Relaxed structures from a DFT study of CH2CHCH adsorbed on N/Ti-terminated TiN(100)

They can include metastable forms and reference structures, such as a clean host or a free molecule. Learned potentials proposed many of the starting structures, and made any amorphous part.

A slab (C3H4N48Ti48), relaxed in rev-vdW-DF2 with the first 48 atoms held:
103
Lattice="10.7848 0 0 -4.148 9.9552 0 0 0 22.5" pbc="T T F"
N 0.01 0 6
Ti 2.084 0.415 6
N 4.158 0.83 6
Ti 6.232 1.244 6
N 8.306 1.659 6
Ti -0.405 2.074 6
N 1.669 2.489 6
Ti 3.743 2.904 6
N 5.817 3.318 6
Ti 7.891 3.733 6
N -0.82 4.148 6
Ti 1.254 4.563 6
N 3.328 4.978 6
Ti 5.402 5.392 6
N 7.476 5.807 6
Ti -1.234 6.222 6
N 0.84 6.637 6
Ti 2.914 7.052 6
N 4.988 7.466 6
Ti 7.062 7.881 6
N -1.649 8.296 6
Ti 0.425 8.711 6
N 2.499 9.126 6
Ti 4.573 9.54 6
Ti 0.01 0 8.115
N 2.084 0.415 8.115
Ti 4.158 0.83 8.115
N 6.232 1.244 8.115
Ti 8.306 1.659 8.115
N -0.405 2.074 8.115
Ti 1.669 2.489 8.115
N 3.743 2.904 8.115
Ti 5.817 3.318 8.115
N 7.891 3.733 8.115
Ti -0.82 4.148 8.115
N 1.254 4.563 8.115
Ti 3.328 4.978 8.115
N 5.402 5.392 8.115
Ti 7.476 5.807 8.115
N -1.234 6.222 8.115
Ti 0.84 6.637 8.115
N 2.914 7.052 8.115
Ti 4.988 7.466 8.115
N 7.062 7.881 8.115
Ti -1.649 8.296 8.115
N 0.425 8.711 8.115
Ti 2.499 9.126 8.115
N 4.573 9.54 8.115
N 0.01 0 10.248
Ti 2.079 0.445 10.223
N 4.155 0.836 10.247
Ti 6.226 1.248 10.222
N 8.31 1.662 10.244
Ti -0.375 2.081 10.223
N 1.67 2.49 10.25
Ti 3.706 2.928 10.226
N 5.808 3.318 10.249
Ti 7.889 3.733 10.221
N -0.812 4.147 10.247
Ti 1.291 4.537 10.226
N 3.328 4.977 10.249
Ti 5.372 5.385 10.223
N 7.471 5.804 10.243
Ti -1.229 6.218 10.222
N 0.843 6.628 10.249
Ti 2.919 7.02 10.223
N 4.988 7.467 10.247
Ti 7.066 7.879 10.224
N -1.648 8.301 10.244
Ti 0.425 8.709 10.221
N 2.498 9.12 10.243
Ti 4.569 9.543 10.224
Ti 0.013 0.004 12.241
Ti 4.157 0.824 12.236
Ti 8.297 1.659 12.233
Ti 5.815 3.32 12.241
Ti -0.824 4.145 12.236
Ti 7.482 5.806 12.232
Ti 0.842 6.635 12.242
Ti 4.989 7.468 12.24
Ti -1.646 8.288 12.233
Ti 2.496 9.13 12.232
N 3.755 2.889 12.336
N 1.237 4.567 12.336
N 2.086 0.406 12.371
N 6.23 1.245 12.383
N -0.414 2.072 12.371
N 7.89 3.733 12.381
N 5.411 5.397 12.37
N -1.233 6.22 12.383
N 2.914 7.061 12.369
N 7.063 7.882 12.384
N 0.425 8.71 12.381
N 4.573 9.542 12.384
Ti 1.677 2.501 12.49
Ti 3.333 4.985 12.5
C 3.222 4.822 14.606
C 1.811 2.693 14.656
H 2.233 1.738 15.037
H 0.772 2.694 15.053
H 3.718 5.573 15.247
C 2.566 3.839 15.263
H 2.571 3.853 16.37

A slab (C3H4N48Ti48), relaxed in rev-vdW-DF2 with the first 48 atoms held:
103
Lattice="10.7848 0 0 -4.148 9.9552 0 0 0 22.5" pbc="T T F"
N 0.01 0 6
Ti 2.084 0.415 6
N 4.158 0.83 6
Ti 6.232 1.244 6
N 8.306 1.659 6
Ti -0.405 2.074 6
N 1.669 2.489 6
Ti 3.743 2.904 6
N 5.817 3.318 6
Ti 7.891 3.733 6
N -0.82 4.148 6
Ti 1.254 4.563 6
N 3.328 4.978 6
Ti 5.402 5.392 6
N 7.476 5.807 6
Ti -1.234 6.222 6
N 0.84 6.637 6
Ti 2.914 7.052 6
N 4.988 7.466 6
Ti 7.062 7.881 6
N -1.649 8.296 6
Ti 0.425 8.711 6
N 2.499 9.126 6
Ti 4.573 9.54 6
Ti 0.01 0 8.115
N 2.084 0.415 8.115
Ti 4.158 0.83 8.115
N 6.232 1.244 8.115
Ti 8.306 1.659 8.115
N -0.405 2.074 8.115
Ti 1.669 2.489 8.115
N 3.743 2.904 8.115
Ti 5.817 3.318 8.115
N 7.891 3.733 8.115
Ti -0.82 4.148 8.115
N 1.254 4.563 8.115
Ti 3.328 4.978 8.115
N 5.402 5.392 8.115
Ti 7.476 5.807 8.115
N -1.234 6.222 8.115
Ti 0.84 6.637 8.115
N 2.914 7.052 8.115
Ti 4.988 7.466 8.115
N 7.062 7.881 8.115
Ti -1.649 8.296 8.115
N 0.425 8.711 8.115
Ti 2.499 9.126 8.115
N 4.573 9.54 8.115
N 0.012 0.002 10.242
Ti 2.113 0.41 10.224
Ti 6.201 1.26 10.237
N 8.292 1.662 10.248
Ti -0.417 2.07 10.216
N 1.664 2.485 10.239
Ti 3.751 2.91 10.198
Ti 7.873 3.727 10.228
N -0.816 4.147 10.245
Ti 1.29 4.571 10.232
Ti 5.375 5.372 10.223
N 7.478 5.809 10.245
Ti -1.214 6.227 10.222
Ti 2.915 7.022 10.231
N 4.987 7.467 10.243
Ti 7.066 7.888 10.221
N -1.644 8.294 10.247
Ti 0.425 8.72 10.23
Ti 4.564 9.55 10.219
N 4.157 0.828 10.253
N 5.814 3.32 10.264
N 3.332 4.973 10.273
N 0.849 6.637 10.253
N 2.497 9.125 10.252
Ti 8.297 1.67 12.24
Ti 1.655 2.476 12.226
N 3.702 2.87 12.188
Ti -0.822 4.144 12.233
Ti 7.49 5.815 12.229
Ti 4.984 7.468 12.23
Ti -1.64 8.301 12.242
Ti 2.493 9.136 12.243
Ti -4.147 9.954 12.23
Ti 5.79 3.345 12.346
N 5.439 5.445 12.289
Ti 0.865 6.617 12.252
N 2.066 0.404 12.359
Ti 4.161 0.86 12.436
N 6.237 1.241 12.38
N -0.411 2.073 12.381
N 7.886 3.743 12.397
N 1.265 4.548 12.402
N -1.224 6.221 12.385
N 2.925 7.041 12.398
N 7.067 7.886 12.383
N 0.431 8.711 12.395
N 4.569 9.542 12.383
Ti 3.376 4.9 12.492
C 4.417 4.135 14.317
C 3.952 1.606 14.58
H 2.858 1.714 14.662
C 4.674 2.86 14.808
H 5.081 4.893 14.768
H 4.284 0.793 15.245
H 5.531 2.764 15.497

A slab (C3H4N48Ti48), relaxed in rev-vdW-DF2 with the first 48 atoms held:
103
Lattice="10.7848 0 0 -4.148 9.9552 0 0 0 22.5" pbc="T T F"
N 0.01 0 6
Ti 2.084 0.415 6
N 4.158 0.83 6
Ti 6.232 1.244 6
N 8.306 1.659 6
Ti -0.405 2.074 6
N 1.669 2.489 6
Ti 3.743 2.904 6
N 5.817 3.318 6
Ti 7.891 3.733 6
N -0.82 4.148 6
Ti 1.254 4.563 6
N 3.328 4.978 6
Ti 5.402 5.392 6
N 7.476 5.807 6
Ti -1.234 6.222 6
N 0.84 6.637 6
Ti 2.914 7.052 6
N 4.988 7.466 6
Ti 7.062 7.881 6
N -1.649 8.296 6
Ti 0.425 8.711 6
N 2.499 9.126 6
Ti 4.573 9.54 6
Ti 0.01 0 8.115
N 2.084 0.415 8.115
Ti 4.158 0.83 8.115
N 6.232 1.244 8.115
Ti 8.306 1.659 8.115
N -0.405 2.074 8.115
Ti 1.669 2.489 8.115
N 3.743 2.904 8.115
Ti 5.817 3.318 8.115
N 7.891 3.733 8.115
Ti -0.82 4.148 8.115
N 1.254 4.563 8.115
Ti 3.328 4.978 8.115
N 5.402 5.392 8.115
Ti 7.476 5.807 8.115
N -1.234 6.222 8.115
Ti 0.84 6.637 8.115
N 2.914 7.052 8.115
Ti 4.988 7.466 8.115
N 7.062 7.881 8.115
Ti -1.649 8.296 8.115
N 0.425 8.711 8.115
Ti 2.499 9.126 8.115
N 4.573 9.54 8.115
N 0.009 0.001 10.242
Ti 2.083 0.411 10.209
N 4.158 0.831 10.238
Ti 6.235 1.242 10.206
N 8.306 1.66 10.236
Ti -0.407 2.088 10.226
N 1.669 2.491 10.237
Ti 3.738 2.903 10.208
N 5.815 3.316 10.235
Ti 7.892 3.757 10.233
N -0.823 4.158 10.246
Ti 1.241 4.57 10.226
N 3.333 4.975 10.237
Ti 5.424 5.397 10.228
N 7.48 5.813 10.248
Ti -1.247 6.234 10.233
N 0.836 6.636 10.238
Ti 2.908 7.047 10.22
N 4.991 7.467 10.242
Ti 7.083 7.864 10.232
Ti 0.412 8.704 10.225
N 2.501 9.124 10.236
Ti 4.577 9.536 10.205
N -1.65 8.294 10.259
Ti -0.004 0.011 12.232
Ti 4.169 0.838 12.226
Ti 8.297 1.642 12.225
Ti 1.683 2.484 12.23
Ti 5.808 3.293 12.222
Ti -0.807 4.062 12.239
Ti 3.346 4.965 12.228
Ti 0.939 6.638 12.229
Ti 4.971 7.482 12.235
Ti 2.504 9.139 12.224
Ti 7.362 5.782 12.311
Ti -1.667 8.386 12.308
N 0.445 8.725 12.345
N 2.085 0.422 12.397
N 6.231 1.241 12.378
N -0.405 2.067 12.396
N 3.743 2.901 12.38
N 7.888 3.708 12.365
N 1.253 4.56 12.389
N 5.379 5.381 12.385
N 2.922 7.054 12.396
N 7.05 7.891 12.357
N 4.573 9.541 12.38
N -1.216 6.204 12.589
C -1.15 6.865 13.872
H 7.677 4.858 14.284
H -0.156 7.185 14.258
C 7.581 5.813 14.822
C -2.145 6.685 14.878
H 6.778 5.856 15.557
H -2.08 7.393 15.714

A slab (C3H4N48Ti48), relaxed in rev-vdW-DF2 with the first 48 atoms held:
103
Lattice="10.7848 0 0 -4.148 9.9552 0 0 0 22.5" pbc="T T F"
N 0.01 0 6
Ti 2.084 0.415 6
N 4.158 0.83 6
Ti 6.232 1.244 6
N 8.306 1.659 6
Ti -0.405 2.074 6
N 1.669 2.489 6
Ti 3.743 2.904 6
N 5.817 3.318 6
Ti 7.891 3.733 6
N -0.82 4.148 6
Ti 1.254 4.563 6
N 3.328 4.978 6
Ti 5.402 5.392 6
N 7.476 5.807 6
Ti -1.234 6.222 6
N 0.84 6.637 6
Ti 2.914 7.052 6
N 4.988 7.466 6
Ti 7.062 7.881 6
N -1.649 8.296 6
Ti 0.425 8.711 6
N 2.499 9.126 6
Ti 4.573 9.54 6
Ti 0.01 0 8.115
N 2.084 0.415 8.115
Ti 4.158 0.83 8.115
N 6.232 1.244 8.115
Ti 8.306 1.659 8.115
N -0.405 2.074 8.115
Ti 1.669 2.489 8.115
N 3.743 2.904 8.115
Ti 5.817 3.318 8.115
N 7.891 3.733 8.115
Ti -0.82 4.148 8.115
N 1.254 4.563 8.115
Ti 3.328 4.978 8.115
N 5.402 5.392 8.115
Ti 7.476 5.807 8.115
N -1.234 6.222 8.115
Ti 0.84 6.637 8.115
N 2.914 7.052 8.115
Ti 4.988 7.466 8.115
N 7.062 7.881 8.115
Ti -1.649 8.296 8.115
N 0.425 8.711 8.115
Ti 2.499 9.126 8.115
N 4.573 9.54 8.115
Ti 2.078 0.419 10.221
N 4.156 0.832 10.235
Ti 6.242 1.218 10.23
N 8.307 1.65 10.247
Ti -0.406 2.07 10.232
N 1.671 2.493 10.236
Ti 3.742 2.901 10.208
N 5.816 3.315 10.237
Ti 7.895 3.725 10.226
N -0.82 4.15 10.237
Ti 1.25 4.559 10.209
N 3.328 4.98 10.239
Ti 5.405 5.404 10.208
N 7.478 5.805 10.239
Ti -1.238 6.218 10.208
N 0.84 6.637 10.241
Ti 2.927 7.075 10.235
Ti 7.038 7.88 10.222
N -1.648 8.296 10.238
Ti 0.45 8.723 10.226
N 2.504 9.123 10.248
Ti 4.564 9.521 10.235
N -4.142 9.952 10.237
N 4.986 7.47 10.259
Ti 0.101 0.042 12.229
Ti 4.132 0.846 12.225
Ti 8.29 1.746 12.239
Ti 1.673 2.508 12.229
Ti 5.799 3.331 12.224
Ti -0.809 4.158 12.232
Ti 3.317 4.972 12.228
Ti 7.493 5.796 12.23
Ti 0.837 6.622 12.232
Ti -1.634 8.284 12.223
Ti 5 7.377 12.309
N 7.086 7.876 12.338
Ti 2.387 9.101 12.312
N 2.091 0.42 12.394
N 6.223 1.266 12.359
N -0.406 2.078 12.396
N 3.74 2.908 12.379
N 7.889 3.739 12.397
N 1.255 4.564 12.381
N 5.401 5.386 12.397
N -1.233 6.22 12.379
N 2.904 7.039 12.363
N 0.4 8.708 12.384
N 4.585 9.566 12.588
C 4.902 8.981 13.87
H 6.473 0.13 14.286
H 5.944 9.063 14.253
C 2.603 9.167 14.824
C 3.915 8.767 14.878
H 1.879 8.822 15.562
H 4.248 8.138 15.714

A slab (C3H4N48Ti48), relaxed in rev-vdW-DF2 with the first 48 atoms held:
103
Lattice="10.7848 0 0 -4.148 9.9552 0 0 0 22.5" pbc="T T F"
N 0.01 0 6
Ti 2.084 0.415 6
N 4.158 0.83 6
Ti 6.232 1.244 6
N 8.306 1.659 6
Ti -0.405 2.074 6
N 1.669 2.489 6
Ti 3.743 2.904 6
N 5.817 3.318 6
Ti 7.891 3.733 6
N -0.82 4.148 6
Ti 1.254 4.563 6
N 3.328 4.978 6
Ti 5.402 5.392 6
N 7.476 5.807 6
Ti -1.234 6.222 6
N 0.84 6.637 6
Ti 2.914 7.052 6
N 4.988 7.466 6
Ti 7.062 7.881 6
N -1.649 8.296 6
Ti 0.425 8.711 6
N 2.499 9.126 6
Ti 4.573 9.54 6
Ti 0.01 0 8.115
N 2.084 0.415 8.115
Ti 4.158 0.83 8.115
N 6.232 1.244 8.115
Ti 8.306 1.659 8.115
N -0.405 2.074 8.115
Ti 1.669 2.489 8.115
N 3.743 2.904 8.115
Ti 5.817 3.318 8.115
N 7.891 3.733 8.115
Ti -0.82 4.148 8.115
N 1.254 4.563 8.115
Ti 3.328 4.978 8.115
N 5.402 5.392 8.115
Ti 7.476 5.807 8.115
N -1.234 6.222 8.115
Ti 0.84 6.637 8.115
N 2.914 7.052 8.115
Ti 4.988 7.466 8.115
N 7.062 7.881 8.115
Ti -1.649 8.296 8.115
N 0.425 8.711 8.115
Ti 2.499 9.126 8.115
N 4.573 9.54 8.115
N 0.008 0.002 10.249
Ti 2.086 0.425 10.223
N 4.158 0.837 10.24
Ti 6.235 1.234 10.21
N 8.308 1.652 10.245
Ti -0.405 2.09 10.218
N 1.668 2.493 10.25
Ti 3.734 2.924 10.226
N 5.817 3.316 10.238
Ti 7.89 3.753 10.23
N -0.819 4.155 10.247
Ti 1.269 4.565 10.226
Ti 5.382 5.415 10.211
Ti -1.254 6.215 10.219
N 0.84 6.639 10.242
Ti 2.949 7.037 10.229
Ti 7.037 7.861 10.222
N -1.652 8.298 10.24
Ti 0.437 8.718 10.217
N 2.506 9.118 10.242
Ti 4.578 9.492 10.245
N 3.327 4.977 10.264
N 7.467 5.809 10.26
N 4.99 7.463 10.291
Ti 4.16 0.831 12.23
Ti 8.306 1.666 12.234
Ti 1.669 2.5 12.248
Ti 5.819 3.293 12.223
Ti -0.837 4.156 12.241
N 5.403 5.325 12.23
Ti 0.824 6.64 12.223
Ti -1.642 8.309 12.222
Ti 2.513 9.124 12.233
Ti 6.636 9.951 12.237
Ti 7.45 5.823 12.317
N 2.856 7.093 12.269
N 7.092 7.941 12.294
N 2.086 0.422 12.381
N 6.237 1.238 12.381
N -0.409 2.078 12.385
N 3.746 2.898 12.396
N 7.888 3.723 12.391
N 1.255 4.573 12.395
N -1.244 6.233 12.395
N 0.423 8.713 12.38
N 4.577 9.528 12.408
Ti 3.364 4.982 12.45
Ti 5.041 7.332 12.555
C 3.824 6.004 14.332
H 6.645 5.326 14.45
C 6.336 6.388 14.488
H 2.906 6.452 14.753
C 4.958 6.623 14.853
H 7.065 7.032 14.99
H 4.815 7.44 15.579
